Relaxed structures: F-43m GaP(110) on P-4m2 InGaSb2(100) [zincblende (110)]

4 cells of GaP(110) on 3 of InGaSb2(100), with [1-10] along [011]; the film is strained by +1.8% and +0.2% in the plane and −0.4% along its normal. The learned potential PET-MAD placed the film on the substrate, for up to three pairs of terminations. DFT then relaxed up to 6 Å on each side of the interface, with the rest of the substrate held and the rest of the film rigid, and the same atoms of each slab alone.

The interface (55 Ga, 15 In, 40 P and 30 Sb atoms), relaxed in r2SCAN+rVV10:
140
Lattice="4.4447 6.3882 0 -8.8893 6.3882 0 0 0 53.76" pbc="T T F"
Sb -0.003 1.559 6.901
Sb -4.447 7.947 6.901
Sb -0.003 7.947 6.901
Ga -2.225 2.757 7.762
Ga -6.67 9.146 7.762
Ga -2.225 9.146 7.762
In 0.003 0.08 9.334
In -4.442 6.468 9.334
In 0.003 6.468 9.334
Sb -2.223 4.736 9.495
Sb 2.222 4.736 9.495
Sb -2.223 11.124 9.495
Sb 0 1.708 11.662
Ga -2.222 3.194 11.662
Ga 2.222 3.194 11.662
Sb -4.445 8.096 11.662
Sb 0 8.096 11.662
Ga -2.222 9.582 11.662
In 0 0 13.884
Sb -2.222 4.681 13.884
Sb 2.222 4.681 13.884
In -4.445 6.388 13.884
In 0 6.388 13.884
Sb -2.222 11.069 13.884
Sb 0 1.708 16.107
Ga -2.222 3.194 16.107
Ga 2.222 3.194 16.107
Sb -4.445 8.096 16.107
Sb 0 8.096 16.107
Ga -2.222 9.582 16.107
In 0 0 18.329
Sb -2.222 4.681 18.329
Sb 2.222 4.681 18.329
In -4.445 6.388 18.329
In 0 6.388 18.329
Sb -2.222 11.069 18.329
Sb 0 1.708 20.551
Ga -2.222 3.194 20.551
Ga 2.222 3.194 20.551
Sb -4.445 8.096 20.551
Sb 0 8.096 20.551
Ga -2.222 9.582 20.551
Sb -2.245 4.682 22.71
Sb 2.251 4.796 22.68
In -4.466 6.346 22.729
In -0.031 6.423 22.826
In -8.826 6.458 22.845
Sb -2.221 11.016 22.835
Ga -2.403 3.144 24.843
Sb 0.021 1.987 24.931
Sb -4.424 8.119 24.881
Ga -6.52 9.716 24.851
Ga -2.111 9.414 25.013
Sb 0.026 7.843 25.244
Sb -6.808 4.894 26.91
Sb -2.582 4.716 26.973
Sb 2.74 4.763 27.061
In 0.098 5.55 27.174
In -4.602 6.615 27.195
In -0.016 0.655 27.353
P 1.752 7.766 29.32
P -5.183 7.76 29.413
Ga -5.157 10.131 29.358
P -2.921 10.988 29.405
Ga -2.63 3.736 29.474
Ga -7.453 7.016 29.53
P -0.452 4.64 29.64
Ga -0.257 6.906 30.045
P -3.926 4.603 31.279
Ga -4.01 6.968 31.312
Ga -1.698 10.214 31.299
P 2.807 4.62 31.375
Ga 2.718 7.011 31.357
P -1.803 7.861 31.42
P 0.478 1.45 31.48
Ga 0.625 3.809 31.51
Ga -2.849 3.807 33.26
P -0.621 4.625 33.328
Ga -7.256 6.988 33.325
Ga -0.618 6.998 33.323
P -5.041 7.808 33.279
P 1.599 7.809 33.288
Ga -5.006 10.194 33.295
P -2.793 11.008 33.267
P 0.503 1.427 35.211
Ga 0.508 3.808 35.211
P -3.941 4.621 35.211
P 2.726 4.621 35.211
Ga -3.937 7.002 35.211
Ga 2.73 7.002 35.211
P -1.719 7.815 35.211
Ga -1.714 10.197 35.211
Ga -2.826 3.808 37.125
P -0.608 4.621 37.125
Ga -7.27 7.002 37.125
Ga -0.603 7.002 37.125
P -5.053 7.815 37.125
P 1.615 7.815 37.125
Ga -5.048 10.197 37.125
P -2.83 11.009 37.125
P 0.503 1.427 39.04
Ga 0.508 3.808 39.039
P -3.941 4.621 39.04
P 2.726 4.621 39.04
Ga -3.937 7.002 39.039
Ga 2.73 7.002 39.039
P -1.719 7.815 39.04
Ga -1.714 10.197 39.039
Ga -2.826 3.808 40.954
P -0.608 4.621 40.954
Ga -7.27 7.002 40.954
Ga -0.603 7.002 40.954
P -5.053 7.815 40.954
P 1.615 7.815 40.954
Ga -5.048 10.197 40.954
P -2.83 11.009 40.954
Ga 0.518 3.799 42.845
Ga -3.927 6.993 42.845
Ga 2.74 6.993 42.845
Ga -1.705 10.187 42.845
P 0.522 1.414 42.879
P -3.923 4.609 42.879
P 2.744 4.609 42.879
P -1.7 7.803 42.879
Ga -2.824 3.809 44.845
P -0.607 4.624 44.769
Ga -7.268 7.003 44.845
Ga -0.601 7.004 44.845
P -5.052 7.818 44.769
P 1.615 7.818 44.769
Ga -5.046 10.198 44.845
P -2.83 11.012 44.769
Ga 0.82 3.587 46.286
Ga -3.624 6.781 46.286
Ga 3.043 6.781 46.286
Ga -1.402 9.976 46.286
P 0.632 1.342 46.88
P -3.812 4.536 46.88
P 2.855 4.536 46.88
P -1.59 7.731 46.88

The strained slab of F-43m GaP(110) alone (40 Ga and 40 P atoms), relaxed in r2SCAN+rVV10:
80
Lattice="4.4447 6.3882 0 -8.8893 6.3882 0 0 0 30.72" pbc="T T F"
P -0.477 4.541 6.565
P -4.921 7.737 6.563
P 1.745 7.736 6.565
P -2.699 10.93 6.563
Ga -2.51 3.59 7.157
Ga -6.954 6.784 7.157
Ga -0.288 6.784 7.157
Ga -4.732 9.979 7.157
Ga 0.519 3.816 8.598
Ga -3.926 7.01 8.596
Ga 2.741 7.011 8.597
Ga -1.704 10.204 8.597
P 0.512 1.436 8.672
P -3.933 4.63 8.674
P 2.735 4.63 8.674
P -1.711 7.824 8.673
Ga -2.807 3.806 10.598
P -0.582 4.613 10.564
Ga -7.252 7 10.598
Ga -0.585 7 10.598
P -5.026 7.807 10.563
P 1.64 7.808 10.563
Ga -5.029 10.194 10.598
P -2.804 11.002 10.563
P 0.509 1.431 12.489
Ga 0.513 3.813 12.488
P -3.936 4.626 12.489
P 2.731 4.626 12.489
Ga -3.932 7.007 12.488
Ga 2.736 7.007 12.488
P -1.714 7.82 12.489
Ga -1.709 10.201 12.488
Ga -2.82 3.813 14.403
P -0.602 4.626 14.403
Ga -7.265 7.007 14.403
Ga -0.598 7.007 14.403
P -5.047 7.82 14.403
P 1.62 7.82 14.403
Ga -5.043 10.201 14.403
P -2.825 11.014 14.403
P 0.509 1.431 16.317
Ga 0.513 3.813 16.317
P -3.936 4.626 16.317
P 2.731 4.626 16.317
Ga -3.932 7.007 16.317
Ga 2.736 7.007 16.317
P -1.714 7.82 16.317
Ga -1.709 10.201 16.317
Ga -2.82 3.813 18.232
P -0.602 4.626 18.232
Ga -7.265 7.007 18.232
Ga -0.598 7.007 18.232
P -5.047 7.82 18.232
P 1.62 7.82 18.232
Ga -5.043 10.201 18.232
P -2.825 11.014 18.232
Ga 0.523 3.804 20.122
Ga -3.921 6.998 20.122
Ga 2.745 6.998 20.122
Ga -1.699 10.192 20.122
P 0.527 1.419 20.157
P -3.917 4.613 20.157
P 2.75 4.613 20.157
P -1.695 7.807 20.157
P -0.602 4.628 22.047
P -5.047 7.823 22.047
P 1.62 7.823 22.047
P -2.824 11.017 22.047
Ga -2.818 3.814 22.123
Ga -7.263 7.008 22.123
Ga -0.596 7.008 22.123
Ga -5.04 10.202 22.123
Ga 0.826 3.592 23.564
Ga -3.619 6.786 23.564
Ga 3.048 6.786 23.564
Ga -1.397 9.98 23.564
P 0.638 1.347 24.157
P -3.807 4.541 24.157
P 2.86 4.541 24.157
P -1.584 7.735 24.157

The interface (55 Ga, 15 In, 40 P and 30 Sb atoms), relaxed in r2SCAN+rVV10:
140
Lattice="4.4447 6.3882 0 -8.8893 6.3882 0 0 0 53.76" pbc="T T F"
Sb -2.229 4.46 7.02
Sb 2.215 4.46 7.02
Sb -2.229 10.848 7.02
In -4.452 5.939 7.771
In -0.007 5.939 7.771
In -4.452 12.327 7.771
Ga -2.217 3.246 9.403
Ga 2.228 3.246 9.403
Ga -2.217 9.634 9.403
Sb 0.003 1.752 9.463
Sb -4.441 8.14 9.463
Sb 0.003 8.14 9.463
In 0 0 11.68
Sb -2.222 4.681 11.68
Sb 2.222 4.681 11.68
In -4.445 6.388 11.68
In 0 6.388 11.68
Sb -2.222 11.069 11.68
Sb 0 1.708 13.902
Ga -2.222 3.194 13.902
Ga 2.222 3.194 13.902
Sb -4.445 8.096 13.902
Sb 0 8.096 13.902
Ga -2.222 9.582 13.902
In 0 0 16.125
Sb -2.222 4.681 16.125
Sb 2.222 4.681 16.125
In -4.445 6.388 16.125
In 0 6.388 16.125
Sb -2.222 11.069 16.125
Sb 0 1.708 18.347
Ga -2.222 3.194 18.347
Ga 2.222 3.194 18.347
Sb -4.445 8.096 18.347
Sb 0 8.096 18.347
Ga -2.222 9.582 18.347
In 0 0 20.569
Sb -2.222 4.681 20.569
Sb 2.222 4.681 20.569
In -4.445 6.388 20.569
In 0 6.388 20.569
Sb -2.222 11.069 20.569
Ga -2.27 3.111 22.73
Sb -4.436 8.144 22.733
Sb 0.004 1.73 22.781
Ga -6.646 9.591 22.776
Ga -2.227 9.63 22.812
Sb -0.05 8.015 22.869
Sb -2.381 4.589 24.906
In -4.447 6.414 24.884
Sb 2.358 4.651 25.024
In -0.036 6.059 24.951
Sb -2.283 11.211 24.969
In -0.025 0.212 25.127
Sb -0.141 7.927 27.006
Ga -2.164 9.755 27.15
Ga -2.569 3.273 27.211
Sb -4.122 7.924 27.178
Ga -6.16 9.557 27.23
Sb -0.277 2.028 27.311
P -3.25 4.329 29.247
P -5.478 10.736 29.242
Ga -3.163 6.697 29.336
Ga 3.825 6.741 29.38
P -0.935 7.579 29.394
Ga -1.107 10.018 29.359
P -7.199 7.179 29.462
Ga 1.452 3.083 29.78
Ga -2.125 3.472 31.188
Ga 0.291 6.628 31.177
P 2.475 7.492 31.192
Ga -4.279 9.839 31.195
P 0.11 4.253 31.254
P -4.176 7.464 31.321
P -2.064 10.646 31.378
Ga -6.357 6.591 31.47
P -0.837 7.411 33.147
P -5.376 10.659 33.142
Ga 1.294 3.459 33.186
P -3.149 4.265 33.168
Ga -3.064 6.649 33.206
Ga 3.527 6.659 33.157
P -7.588 7.477 33.24
Ga -0.903 9.779 33.209
Ga -2.013 3.448 35.099
P 0.205 4.261 35.099
Ga -6.458 6.642 35.099
Ga 0.209 6.642 35.099
P -4.24 7.455 35.099
P 2.427 7.455 35.099
Ga -4.236 9.836 35.099
P -2.018 10.649 35.099
Ga 1.32 3.448 37.013
P -3.129 4.261 37.013
Ga -3.124 6.642 37.013
Ga 3.543 6.642 37.013
P -7.573 7.455 37.013
P -0.907 7.455 37.013
Ga -0.902 9.836 37.013
P -5.351 10.649 37.013
Ga -2.013 3.448 38.927
P 0.205 4.261 38.928
Ga -6.458 6.642 38.927
Ga 0.209 6.642 38.927
P -4.24 7.455 38.928
P 2.427 7.455 38.928
Ga -4.236 9.836 38.927
P -2.018 10.649 38.928
Ga 1.32 3.448 40.842
P -3.129 4.261 40.842
Ga -3.124 6.642 40.842
Ga 3.543 6.642 40.842
P -7.573 7.455 40.842
P -0.907 7.455 40.842
Ga -0.902 9.836 40.842
P -5.351 10.649 40.842
Ga -2.003 3.439 42.733
Ga -6.448 6.633 42.733
Ga 0.219 6.633 42.733
Ga -4.226 9.827 42.733
P 0.223 4.248 42.767
P -4.221 7.442 42.767
P 2.446 7.442 42.767
P -1.999 10.637 42.767
Ga 1.323 3.449 44.733
P -3.128 4.264 44.657
Ga -3.122 6.643 44.733
Ga 3.545 6.643 44.733
P -7.573 7.458 44.657
P -0.906 7.458 44.657
Ga -0.9 9.837 44.733
P -5.351 10.652 44.657
Ga -1.701 3.227 46.174
Ga -6.145 6.421 46.174
Ga 0.522 6.421 46.174
Ga -3.923 9.615 46.174
P 0.334 4.176 46.767
P -4.111 7.37 46.767
P 2.556 7.37 46.767
P -1.888 10.565 46.767
